Relaxed structures from a DFT study of interstitial Ni at the As core of the 90° Shockley partial in GaAs (F-43m)

They can include metastable forms and reference structures, such as a clean host or a free molecule. Learned potentials proposed many of the starting structures, and made any amorphous part.

The defect in the dipole's cell (As288Ga288Ni, charge +2), relaxed in r2SCAN:
577
Lattice="19.6274 -19.6999 0.0151 21.968 19.6999 -0.0305 0 0 16.0337" pbc="T T T"
Ga 22.728 -15.987 0.009
As 22.626 -13.534 0.006
Ga 18.002 -12.709 0.009
As 10.981 -10.265 0.016
As 17.969 -10.249 0.007
As 24.88 -10.233 0.001
Ga 20.288 -9.432 0.005
As 20.321 -6.974 0.006
As 27.203 -6.987 0.003
Ga 22.637 -6.152 0.004
Ga 29.507 -6.198 0.024
Ga 8.6 -6.129 0.013
Ga 15.7 -6.147 0.001
As 36.24 -3.807 -0.004
As 8.509 -3.666 0.016
As 15.821 -3.688 -0.001
As 22.752 -3.693 0.004
As 29.569 -3.741 0.022
Ga 3.817 -2.872 0.009
Ga 18.181 -2.872 0.003
Ga 25.07 -2.865 0
As 18.516 -0.426 0.001
Ga 1.12 0.423 0.009
As 35.467 2.814 0.008
As 21.132 2.872 -0.005
As 14.348 3.002 -0.004
Ga 30.577 3.58 0.037
Ga 23.464 3.709 -0.007
Ga 37.77 3.708 -0.009
Ga 16.639 3.755 -0.004
As 30.605 6.077 0.01
As 16.708 6.188 0.005
As 23.579 6.163 -0.005
Ga 32.94 6.943 -0.01
Ga 19.004 6.993 -0.003
Ga 25.908 6.976 -0.002
As 12.134 9.416 -0.01
As 19.024 9.438 0.002
As 25.947 9.437 -0.006
Ga 14.43 10.213 0.024
Ga 21.322 10.265 -0.008
Ga 28.273 10.257 0.006
As 21.284 12.72 -0.011
As 28.249 12.723 -0.009
Ga 16.695 13.456 -0.006
Ga 23.587 13.541 -0.015
As 23.48 15.999 -0.024
Ga 18.859 16.793 -0.017
As 3.471 -0.417 0.06
Ga 7.897 0.425 0.068
As 14.404 12.652 0.064
Ga 31.887 -3.03 0.237
Ga 13.894 0.619 0.245
As 32.487 -0.672 0.848
Ga 11.62 0.619 1.333
As 34.786 -0.644 1.792
Ga 12.175 -6.066 1.945
As 12.233 -3.578 1.861
Ga 24.304 0.428 1.938
As 10.963 2.936 1.903
As 16.998 -16.818 2.013
Ga 19.297 -15.98 2.014
As 19.174 -13.53 2.01
As 26.045 -13.501 1.99
Ga 14.473 -12.749 2.012
Ga 21.477 -12.708 2.008
As 14.467 -10.266 2.007
As 21.44 -10.255 2.006
As 28.307 -10.256 1.993
Ga 30.616 -9.507 2.005
Ga 9.817 -9.403 2.023
Ga 16.8 -9.437 2.013
Ga 23.741 -9.43 2.008
As 30.608 -7.082 2.012
As 16.838 -6.968 2.018
As 23.768 -6.979 2.006
As 9.828 -6.909 2.012
Ga 19.174 -6.155 2.012
Ga 26.073 -6.173 2.003
As 5.026 -3.675 2.022
As 19.296 -3.694 2.018
As 26.162 -3.716 2
Ga 35.13 -3.066 2.029
Ga 21.633 -2.86 2.005
Ga 28.468 -2.932 2.016
Ga 14.669 -2.825 1.982
As 28.789 -0.475 1.951
As 21.951 -0.411 1.986
Ga 17.478 0.429 2.021
Ga 39.3 0.433 1.974
As 4.241 2.875 1.998
As 17.708 2.879 2.003
As 24.629 2.873 1.983
Ga 34.161 3.562 2.001
Ga 20.016 3.705 2.001
Ga 27.006 3.67 1.989
Ga 6.491 3.764 1.962
Ga 13.209 3.826 1.976
As 27.086 6.138 1.993
As 34.103 6.065 1.988
As 13.268 6.241 2.005
As 20.125 6.158 2.001
Ga 29.439 6.927 2.022
Ga 8.702 7.016 1.951
Ga 15.575 6.989 2.009
Ga 22.435 6.989 1.999
As 15.58 9.423 2.024
As 22.471 9.447 1.999
As 29.464 9.419 2.003
Ga 17.874 10.238 2.009
Ga 24.787 10.269 1.997
As 17.838 12.683 2.01
As 24.762 12.73 1.993
Ga 20.123 13.522 1.997
Ga 27.08 13.561 1.997
As 20.015 15.975 1.987
Ga 22.295 16.813 1.98
As 21.99 19.272 1.981
Ga 32.899 -6.319 2.123
Ga 7.345 -2.81 2.059
As 15.174 -0.405 2.064
Ga 4.641 0.431 2.057
As 31.705 2.767 2.114
As 7.03 -0.353 2.198
As 32.872 -3.896 2.254
Ga 31.031 0.399 2.48
As 11.755 -0.37 3.668
Ga 11.169 -2.77 3.917
As 38.112 -0.431 3.922
Ga 27.641 0.401 3.903
Ga 35.736 0.413 3.891
Ga 9.857 3.813 3.935
As 9.845 6.238 3.949
As 20.448 -16.822 4.017
Ga 22.733 -15.984 4.017
As 15.681 -13.542 4.011
As 22.62 -13.538 4.012
Ga 18.002 -12.716 4.012
Ga 24.908 -12.715 4.008
As 10.983 -10.268 4.02
As 17.972 -10.258 4.012
As 24.866 -10.272 4.009
Ga 27.16 -9.476 4.001
Ga 13.305 -9.395 4.002
Ga 20.29 -9.439 4.011
As 20.326 -6.981 4.01
As 27.158 -7.044 4.007
As 13.323 -6.905 3.983
Ga 29.468 -6.336 4.014
Ga 22.639 -6.153 4.008
Ga 15.678 -6.116 4.019
Ga 8.672 -6.022 4.022
As 29.458 -3.922 4.003
As 36.257 -3.784 4.049
As 22.753 -3.698 4.004
As 15.77 -3.647 4.03
As 8.694 -3.51 4.026
Ga 3.792 -2.885 4.017
Ga 18.151 -2.853 4.017
Ga 25.069 -2.876 3.999
As 3.462 -0.427 4.018
As 25.337 -0.422 3.972
Ga 1.14 0.428 3.998
Ga 20.85 0.427 4.015
As 28.148 2.826 4.014
As 14.285 2.884 3.964
As 21.145 2.874 4
As 35.428 2.853 3.991
As 7.574 2.993 3.988
Ga 16.581 3.698 4.002
Ga 23.481 3.706 3.988
Ga 37.763 3.701 3.975
As 16.68 6.149 4.014
As 23.593 6.166 3.996
Ga 32.943 6.938 3.999
Ga 12.138 7.021 4.007
Ga 18.982 6.966 4.005
Ga 25.925 6.985 3.995
As 12.13 9.444 4.012
As 19.012 9.416 4.009
As 25.969 9.455 3.996
Ga 14.444 10.187 4.042
Ga 21.31 10.252 4.004
Ga 28.301 10.29 3.999
As 21.276 12.707 4.001
As 28.306 12.777 3.992
Ga 16.699 13.469 4.027
Ga 23.577 13.53 3.995
As 23.463 15.986 3.987
Ga 18.867 16.814 3.987
As 18.495 -0.407 4.064
Ga 14.057 0.421 4.058
Ga 30.573 3.612 4.11
As 30.597 6.097 4.06
As 14.432 12.611 4.085
Ga 31.67 -3.053 4.242
Ga 8.053 0.609 4.261
As 31.141 -0.648 4.777
Ga 10.322 0.613 5.352
As 28.838 -0.627 5.769
As 34.802 -0.48 5.925
Ga 39.269 0.424 5.934
As 10.943 2.931 5.917
As 16.974 -16.822 6.012
Ga 19.282 -15.99 6.017
As 19.166 -13.537 6.019
As 26.045 -13.499 6.025
Ga 14.514 -12.701 6.015
Ga 21.47 -12.717 6.019
As 21.432 -10.264 6.018
As 28.31 -10.256 6.005
As 14.487 -10.234 6.004
Ga 30.612 -9.483 6.033
Ga 9.818 -9.402 6.022
Ga 16.817 -9.424 6.014
Ga 23.733 -9.441 6.011
As 30.607 -7.056 6.04
As 16.852 -6.963 6.009
As 23.753 -6.993 6.014
As 9.828 -6.91 6.024
Ga 19.185 -6.152 6.012
Ga 26.058 -6.205 6.013
Ga 12.173 -6.064 6.006
As 26.121 -3.759 6.012
As 5.006 -3.701 6.012
As 19.306 -3.695 6.009
As 12.224 -3.572 6.003
Ga 28.42 -3.033 5.987
Ga 21.642 -2.864 6.008
Ga 35.086 -2.947 6.022
Ga 7.317 -2.834 6.013
As 21.962 -0.416 6.011
Ga 4.489 0.435 6.042
Ga 24.285 0.44 5.989
As 4.237 2.886 6.008
As 17.688 2.87 6.009
As 24.609 2.883 6
Ga 13.232 3.731 5.975
Ga 20.006 3.694 5.998
Ga 26.971 3.694 5.988
Ga 34.248 3.692 6.03
Ga 6.501 3.765 6.019
As 13.256 6.173 5.997
As 20.121 6.151 6.007
As 27.075 6.156 6.006
As 34.16 6.153 6.002
Ga 8.708 7.01 5.969
Ga 15.557 6.966 6.022
Ga 22.433 6.98 5.999
Ga 29.419 6.972 6.034
As 15.576 9.404 6.046
As 22.47 9.438 6.004
As 29.456 9.448 6.012
Ga 17.873 10.219 6.016
Ga 24.785 10.257 5.999
As 17.846 12.663 6.02
As 24.755 12.718 5.996
Ga 20.123 13.528 6.005
Ga 27.072 13.54 5.991
As 20.016 15.986 5.996
Ga 22.297 16.823 5.992
As 21.993 19.284 5.967
Ga 32.904 -6.298 6.093
Ga 14.634 -2.794 6.056
As 6.784 -0.413 6.099
Ga 17.323 0.428 6.067
As 31.917 2.827 6.131
As 32.875 -3.866 6.168
As 14.926 -0.342 6.195
Ga 32.571 0.448 6.418
As 10.191 -0.398 7.675
Ga 10.828 -2.796 7.919
As 25.476 -0.423 7.933
Ga 27.867 0.401 7.897
Ga 35.94 0.397 7.889
Ga 9.871 3.783 7.934
As 20.44 -16.822 8.024
Ga 22.728 -15.987 8.027
As 15.69 -13.526 8.023
As 22.625 -13.534 8.023
Ga 18.008 -12.704 8.025
Ga 24.906 -12.674 8.017
As 10.982 -10.253 8.03
As 17.972 -10.245 8.023
As 24.879 -10.234 8.018
Ga 13.316 -9.418 8.011
Ga 20.29 -9.43 8.021
Ga 27.182 -9.435 8.009
As 20.322 -6.972 8.022
As 27.2 -6.99 8.018
As 13.353 -6.943 7.99
Ga 22.639 -6.152 8.019
Ga 29.506 -6.206 8.035
Ga 8.601 -6.128 8.029
Ga 15.702 -6.144 8.017
As 29.561 -3.752 8.026
As 36.23 -3.792 8.013
As 8.51 -3.665 8.033
As 15.822 -3.685 8.015
As 22.753 -3.692 8.017
Ga 3.818 -2.872 8.028
Ga 18.182 -2.871 8.019
Ga 25.072 -2.867 8.008
As 18.514 -0.425 8.017
As 38.238 -0.435 7.968
Ga 1.121 0.424 8.031
Ga 20.84 0.426 8
As 28.162 2.843 7.978
As 35.467 2.836 8.011
As 7.626 2.892 8.002
As 21.124 2.873 8.005
As 14.348 3.002 8.013
Ga 23.451 3.712 7.994
Ga 37.773 3.717 7.997
Ga 16.638 3.755 8.014
As 30.601 6.102 8.029
As 9.84 6.212 7.968
As 16.708 6.187 8.025
As 23.577 6.165 8.008
Ga 12.139 6.989 7.999
Ga 19.004 6.992 8.014
Ga 25.907 6.979 8.005
Ga 32.942 6.958 8.005
As 12.133 9.418 8.011
As 19.026 9.437 8.022
As 25.946 9.44 8.008
Ga 14.43 10.213 8.049
Ga 21.323 10.265 8.01
Ga 28.271 10.262 8.014
As 21.286 12.72 8.009
As 28.249 12.727 8.005
Ga 16.69 13.466 8.013
Ga 23.589 13.542 8.003
As 23.481 15.999 7.996
Ga 18.853 16.8 8
As 3.472 -0.417 8.08
Ga 7.898 0.426 8.087
Ga 30.562 3.611 8.07
As 14.403 12.653 8.095
Ga 31.875 -3.033 8.222
Ga 13.894 0.619 8.263
As 32.462 -0.642 8.673
Ga 11.621 0.619 9.352
As 34.726 -0.609 9.763
As 12.234 -3.577 9.879
Ga 24.31 0.424 9.949
As 10.964 2.937 9.921
As 16.993 -16.814 10.025
Ga 19.294 -15.98 10.029
As 19.174 -13.53 10.027
As 26.046 -13.499 10.008
Ga 14.494 -12.723 10.028
Ga 21.476 -12.709 10.025
As 21.439 -10.256 10.024
As 28.308 -10.251 10.01
As 14.477 -10.247 10.023
Ga 30.616 -9.497 10.024
Ga 9.819 -9.399 10.039
Ga 16.809 -9.426 10.03
Ga 23.74 -9.432 10.025
As 30.604 -7.07 10.033
As 16.843 -6.96 10.035
As 23.763 -6.983 10.023
As 9.829 -6.906 10.03
Ga 19.178 -6.151 10.029
Ga 26.067 -6.181 10.02
Ga 12.177 -6.064 9.963
As 5.028 -3.675 10.04
As 19.299 -3.691 10.034
As 26.146 -3.728 10.015
Ga 28.45 -2.965 10.023
Ga 35.102 -3.029 10.03
Ga 21.636 -2.86 10.02
Ga 14.67 -2.824 9.999
As 28.752 -0.519 9.956
As 21.955 -0.412 9.999
Ga 17.479 0.428 10.039
Ga 39.281 0.434 9.99
As 4.241 2.876 10.016
As 17.708 2.877 10.02
As 24.595 2.872 9.988
Ga 34.199 3.622 10.01
Ga 20.016 3.704 10.016
Ga 26.951 3.676 9.981
Ga 6.491 3.766 9.98
Ga 13.211 3.826 9.995
As 27.078 6.143 10.003
As 34.131 6.107 9.998
As 13.268 6.242 10.023
As 20.126 6.156 10.018
Ga 8.703 7.019 9.969
Ga 15.575 6.989 10.029
Ga 22.435 6.989 10.014
Ga 29.424 6.958 10.023
As 15.581 9.424 10.046
As 22.473 9.446 10.016
As 29.459 9.439 10.018
Ga 17.874 10.241 10.026
Ga 24.788 10.269 10.013
As 17.836 12.688 10.026
As 24.764 12.731 10.01
Ga 20.121 13.525 10.014
Ga 27.081 13.561 10.014
As 20.011 15.979 10.003
Ga 22.291 16.815 9.997
As 21.977 19.274 9.998
Ga 32.887 -6.284 10.141
Ga 7.347 -2.81 10.076
As 15.174 -0.405 10.082
Ga 4.643 0.432 10.075
As 31.788 2.825 10.085
As 7.031 -0.353 10.216
As 32.843 -3.846 10.271
Ga 31 0.36 10.289
As 11.756 -0.37 11.687
Ga 11.17 -2.77 11.935
As 38.077 -0.429 11.931
Ga 27.651 0.398 11.923
Ga 35.682 0.421 11.911
As 20.445 -16.821 12.033
Ga 22.731 -15.983 12.033
As 15.684 -13.541 12.028
As 22.62 -13.536 12.03
Ga 18.003 -12.715 12.03
Ga 24.909 -12.711 12.026
As 10.985 -10.263 12.04
As 17.974 -10.257 12.029
As 24.868 -10.268 12.027
Ga 27.163 -9.467 12.018
Ga 13.309 -9.391 12.021
Ga 20.291 -9.438 12.029
As 20.326 -6.981 12.028
As 27.163 -7.033 12.026
As 13.324 -6.902 12.001
Ga 29.472 -6.311 12.037
Ga 22.639 -6.154 12.026
Ga 15.68 -6.115 12.037
Ga 8.673 -6.022 12.041
As 29.456 -3.89 12.031
As 36.24 -3.769 12.05
As 22.753 -3.698 12.022
As 15.772 -3.646 12.047
As 8.695 -3.51 12.044
Ga 3.791 -2.884 12.033
Ga 18.153 -2.853 12.034
Ga 25.069 -2.876 12.019
As 3.458 -0.427 12.033
As 25.341 -0.422 11.987
Ga 1.134 0.428 12.012
Ga 20.854 0.424 12.032
As 28.072 2.84 12.003
As 14.287 2.884 11.982
As 21.14 2.873 12.017
As 35.43 2.863 12.003
As 7.575 2.994 12.005
Ga 16.584 3.697 12.021
Ga 23.471 3.706 12.008
Ga 30.427 3.743 11.973
Ga 37.765 3.7 11.992
Ga 9.857 3.815 11.953
As 16.682 6.147 12.031
As 9.846 6.241 11.966
As 23.591 6.165 12.013
Ga 32.973 6.945 12.016
Ga 12.138 7.026 12.024
Ga 18.984 6.966 12.022
Ga 25.921 6.988 12.009
As 19.014 9.416 12.024
As 12.129 9.45 12.03
As 25.968 9.457 12.013
Ga 21.312 10.252 12.02
Ga 28.298 10.293 12.021
As 21.276 12.707 12.016
As 28.306 12.779 12.012
Ga 16.691 13.483 12.036
Ga 23.577 13.53 12.011
As 23.462 15.986 12.003
Ga 18.854 16.82 11.999
As 18.498 -0.407 12.081
Ga 14.058 0.421 12.076
As 30.596 6.161 12.072
Ga 14.439 10.204 12.057
As 14.421 12.633 12.099
Ni 31.358 1.623 12.15
Ga 31.649 -2.965 12.265
Ga 8.054 0.61 12.278
As 31.121 -0.561 12.988
Ga 10.322 0.613 13.369
As 28.79 -0.614 13.833
Ga 39.255 0.421 13.944
As 10.944 2.932 13.933
As 16.969 -16.824 14.033
Ga 19.278 -15.992 14.035
As 19.164 -13.538 14.038
As 26.046 -13.498 14.042
Ga 14.51 -12.709 14.033
Ga 21.469 -12.718 14.036
As 21.431 -10.265 14.035
As 28.31 -10.251 14.023
As 14.485 -10.239 14.022
Ga 30.612 -9.475 14.05
Ga 9.819 -9.405 14.045
Ga 16.816 -9.426 14.031
Ga 23.732 -9.442 14.029
As 16.851 -6.965 14.027
As 23.752 -6.994 14.033
As 9.829 -6.912 14.043
Ga 19.184 -6.153 14.03
Ga 26.056 -6.205 14.033
Ga 12.173 -6.065 14.025
As 26.114 -3.76 14.036
As 5.005 -3.702 14.029
As 19.306 -3.696 14.027
As 12.225 -3.572 14.021
Ga 28.408 -3.024 14.024
Ga 35.093 -2.955 14.045
Ga 21.643 -2.865 14.027
Ga 7.316 -2.833 14.03
As 34.807 -0.502 13.971
As 21.964 -0.418 14.03
Ga 24.289 0.435 14.01
As 4.237 2.887 14.024
As 17.691 2.869 14.028
As 24.598 2.88 14.021
Ga 13.233 3.731 13.991
Ga 20.01 3.693 14.021
Ga 26.949 3.701 14.012
Ga 6.5 3.767 14.035
As 20.122 6.15 14.025
As 34.16 6.133 14.024
As 13.257 6.173 14.012
As 27.068 6.16 14.023
Ga 8.708 7.013 13.986
Ga 15.557 6.968 14.035
Ga 22.434 6.978 14.019
As 22.47 9.436 14.021
As 29.455 9.449 14.034
Ga 17.872 10.223 14.028
Ga 24.785 10.256 14.018
As 17.843 12.667 14.027
As 24.755 12.716 14.013
Ga 20.121 13.529 14.018
Ga 27.071 13.539 14.01
As 20.011 15.987 14.005
Ga 22.293 16.824 14.005
As 21.984 19.284 13.978
As 30.606 -7.046 14.059
Ga 32.896 -6.266 14.108
Ga 14.635 -2.795 14.074
As 6.783 -0.413 14.114
Ga 4.488 0.436 14.056
Ga 17.326 0.427 14.084
Ga 34.255 3.664 14.051
Ga 29.408 6.974 14.073
As 15.576 9.407 14.055
As 32.861 -3.827 14.182
As 14.928 -0.342 14.212
As 31.975 2.714 14.179
Ga 32.621 0.389 14.658
As 10.19 -0.398 15.691
Ga 10.827 -2.796 15.936
Ga 27.854 0.413 15.935
Ga 35.956 0.377 15.924
Ga 9.871 3.783 15.95
As 20.44 -16.823 16.041
As 15.684 -13.535 16.042
Ga 24.906 -12.673 16.034
Ga 13.313 -9.425 16.029
Ga 27.183 -9.433 16.027
As 13.352 -6.949 16.008
As 25.47 -0.422 15.966
As 38.254 -0.442 15.991
Ga 20.842 0.426 16.019
As 28.165 2.849 15.985
As 7.626 2.891 16.017
As 9.84 6.212 15.984
Ga 12.139 6.987 16.014
